Relaxed structures: Cr2CoGe

In Cr2CoGe, a fraction x of the Cr atoms was replaced by Mn. Every composition used one cell of 16 atoms with 8 of these sites, and the atoms and the lattice relaxed.

Cr2CoGe (F-43m), spin-polarized, relaxed in PBEsol (VASP) (doubtful):
{"group": "F-43m", "cell": {"a": 5.694}, "sites": [["Co", "4b", 0, 0, 0.5], ["Cr", "4a", 0, 0, 0], ["Cr", "4d", 0.25, 0.25, 0.75], ["Ge", "4c", 0.25, 0.25, 0.25]]}

Mn2CoGe (F-43m), spin-polarized, relaxed in PBEsol (VASP) (doubtful):
{"group": "F-43m", "cell": {"a": 5.648}, "sites": [["Co", "4b", 0, 0, 0.5], ["Ge", "4c", 0.25, 0.25, 0.25], ["Mn", "4a", 0, 0, 0], ["Mn", "4d", 0.25, 0.25, 0.75]]}
